Relaxed surfaces of Ta2GaC (P63/mmc)

Miller indices refer to the conventional cell with roughly a = 3.1 Å, c = 13.6 Å. A slab's termination, or an adsorbate's site, needn't be the most stable one. Unless it was free, the lattice is the bulk crystal's, which may come from another functional.

A (0001) slab (2 C, 2 Ga and 4 Ta atoms), relaxed in r2SCAN with the first 3 atoms held:
8
Lattice="3.105 0 0 -1.5525 2.689 0 0 0 26.3119" pbc="T T F"
C 0 0 10.843
Ta 1.553 0.896 12.076
Ga 0 1.793 14.236
Ga 1.553 0.896 7.411
Ta 0 1.793 9.617
Ta 1.553 0.896 16.408
C 0 0 17.656
Ta 0 1.793 18.829

A (10-10) slab (8 C, 8 Ga and 16 Ta atoms), relaxed in r2SCAN:
32
Lattice="3.105 0 0 0 13.5717 0 0 0 26.5524" pbc="T T F"
Ga 1.553 3.393 7.606
Ta 0 1.283 8.565
Ta 0 5.503 8.565
C 1.553 6.872 9.121
C 1.553 13.486 9.121
Ta 0 7.967 10.138
Ta 0 12.391 10.138
Ga 0 3.393 10.263
Ga 1.553 10.179 10.857
Ta 1.553 1.199 11.06
Ta 1.553 5.586 11.06
C 0 6.829 11.944
C 0 13.529 11.944
Ga 1.553 3.393 12.802
Ta 1.553 8.035 12.858
Ta 1.553 12.322 12.858
Ta 0 1.249 13.695
Ta 0 5.536 13.695
Ga 0 10.179 13.75
C 1.553 0.043 14.608
C 1.553 6.743 14.608
Ta 0 7.985 15.493
Ta 0 12.372 15.493
Ga 0 3.393 15.696
Ga 1.553 10.179 16.29
Ta 1.553 1.181 16.415
Ta 1.553 5.605 16.415
C 0 0.086 17.432
C 0 6.7 17.432
Ta 1.553 8.069 17.988
Ta 1.553 12.289 17.988
Ga 0 10.179 18.946

A (10-11) slab (8 C, 8 Ga and 16 Ta atoms), relaxed in r2SCAN with the first 13 atoms held:
32
Lattice="3.105 0 0 1.5525 13.8356 0 0 0 26.3501" pbc="T T F"
C 1.553 12.79 11.187
Ta 1.553 4.576 11.387
Ta 3.105 11.407 11.826
Ga 1.553 9.114 12.286
C 3.105 5.611 12.506
Ga 1.553 2.109 12.725
Ta 1.553 13.651 13.185
Ta 1.553 6.647 13.625
C 3.105 12.268 13.825
Ta 3.105 4.053 14.025
Ta 1.553 10.884 14.464
Ga 3.105 8.591 14.924
C 1.553 5.089 15.143
Ga 1.553 3.101 7.539
Ta 3.105 0.856 8.108
C 3.105 13.244 8.407
Ta 3.105 4.974 8.895
Ta 1.553 11.992 9.202
Ga 3.105 9.612 9.639
C 1.553 6.183 9.72
Ga 3.105 2.603 10.165
Ta 1.553 0.319 10.568
Ta 3.105 7.121 10.865
Ga 3.105 1.56 15.524
Ta 3.105 13.074 15.799
Ta 3.105 6.163 16.259
C 1.553 11.823 16.61
Ta 1.553 3.612 16.661
Ta 3.105 10.395 16.927
Ga 1.553 8.21 17.707
C 3.105 4.486 17.871
Ta 1.553 5.679 18.66

A (20-21) slab (16 C, 16 Ga and 32 Ta atoms), relaxed in r2SCAN with the first 28 atoms held:
64
Lattice="3.105 0 0 1.5525 27.2763 0 0 0 27.3977" pbc="T T F"
Ta 1.553 18.59 11.464
Ga 1.553 2.758 11.697
C 3.105 12.975 11.808
Ga 1.553 23.193 11.92
Ta 1.553 7.361 12.153
Ta 3.105 0.52 12.376
C 3.105 19.728 12.477
Ta 1.553 11.66 12.579
Ta 3.105 4.819 12.802
Ga 1.553 16.263 13.035
C 3.105 26.481 13.146
Ga 3.105 9.422 13.258
Ta 1.553 20.867 13.491
Ta 3.105 14.026 13.714
C 1.553 5.958 13.815
Ta 1.553 25.166 13.917
Ta 3.105 18.324 14.14
Ga 3.105 2.493 14.373
C 1.553 12.71 14.484
Ga 3.105 22.928 14.596
Ta 3.105 7.096 14.829
Ta 1.553 0.255 15.052
C 1.553 19.463 15.153
Ta 3.105 11.395 15.255
Ta 1.553 4.554 15.478
Ga 3.105 15.998 15.711
C 1.553 26.216 15.822
Ga 1.553 9.157 15.934
Ta 3.105 5.29 7.707
Ga 1.553 16.793 7.825
C 1.553 6.556 8.374
Ta 3.105 14.593 8.567
Ga 3.105 2.862 8.914
C 1.553 13.183 8.999
Ta 3.105 18.806 8.985
Ta 3.105 7.544 9.493
C 1.553 20.108 9.694
Ta 1.553 0.749 9.883
Ta 3.105 11.999 9.905
Ta 1.553 5.048 10.141
C 1.553 26.63 10.34
Ga 1.553 9.709 10.401
Ga 3.105 16.52 10.442
Ta 3.105 21.082 10.827
Ta 1.553 14.281 11.058
C 3.105 6.219 11.152
Ta 3.105 25.467 11.272
Ta 3.105 20.589 16.143
Ta 1.553 13.715 16.371
C 3.105 5.582 16.575
Ta 3.105 24.911 16.567
Ta 1.553 18.105 16.805
Ga 1.553 2.238 17.06
Ga 1.553 22.671 17.18
Ta 1.553 6.845 17.317
C 3.105 12.539 17.293
Ta 1.553 11.128 17.743
Ta 1.553 27.197 17.723
C 3.105 19.088 17.929
Ga 3.105 8.893 18.473
Ta 1.553 20.392 18.634
C 3.105 26.024 18.632
Ta 1.553 24.61 19.062
Ga 3.105 22.403 19.797
